Relaxed crystal structures

HfTi (P-6m2), relaxed in r2SCAN:
{"group": "P-6m2", "cell": {"a": 3.094, "c": 4.821}, "sites": [["Hf", "1a", 0, 0, 0], ["Ti", "1d", "1/3", "2/3", 0.5]]}

Sc2HfMo (Fm-3m), relaxed in PBEsol:
{"group": "Fm-3m", "cell": {"a": 6.783}, "sites": [["Sc", "8c", 0.25, 0.25, 0.25], ["Hf", "4b", 0.5, 0.5, 0.5], ["Mo", "4a", 0, 0, 0]]}

HfZrPdH2 (I4mm), relaxed in r2SCAN:
{"group": "I4mm", "cell": {"a": 3.189, "c": 12.463}, "sites": [["Pd", "2a", 0, 0, 0], ["Hf", "2a", 0, 0, 0.6362], ["Zr", "2a", 0, 0, 0.3503], ["H", "4b", 0, 0.5, 0.2413]]}

Hf3PdH2 (Pmmm), relaxed in r2SCAN:
{"group": "Pmmm", "cell": {"a": 3.257, "b": 3.233, "c": 8.113}, "sites": [["Pd", "1a", 0, 0, 0], ["Hf", "2t", 0.5, 0.5, 0.2118], ["Hf", "1c", 0, 0, 0.5], ["H", "2r", 0, 0.5, 0.3548]]}

HfZr3 (P-6m2), no spin, relaxed in r2SCAN:
{"group": "P-6m2", "cell": {"a": 3.232, "c": 10.311}, "sites": [["Hf", "1c", "1/3", "2/3", 0], ["Zr", "1f", "2/3", "1/3", 0.5], ["Zr", "2g", 0, 0, 0.2468]]}

HfTcH (P4/mmm), relaxed in r2SCAN:
{"group": "P4/mmm", "cell": {"a": 3.303, "c": 3.418}, "sites": [["Tc", "1a", 0, 0, 0], ["Hf", "1d", 0.5, 0.5, 0.5], ["H", "1b", 0, 0, 0.5]]}

HfTcH (P4/nmm), no spin, relaxed in r2SCAN:
{"group": "P4/nmm", "origin": 2, "cell": {"a": 3.125, "c": 7.793}, "sites": [["H", "2a", 0.75, 0.25, 0], ["Hf", "2c", 0.25, 0.25, 0.1761], ["Tc", "2c", 0.25, 0.25, 0.5924]]}

Hf2TcH (I-4m2), relaxed in PBEsol:
{"group": "I-4m2", "cell": {"a": 3.281, "c": 10.783}, "sites": [["Tc", "2a", 0, 0, 0], ["Hf", "4e", 0, 0, 0.3563], ["H", "2c", 0, 0.5, 0.25]]}
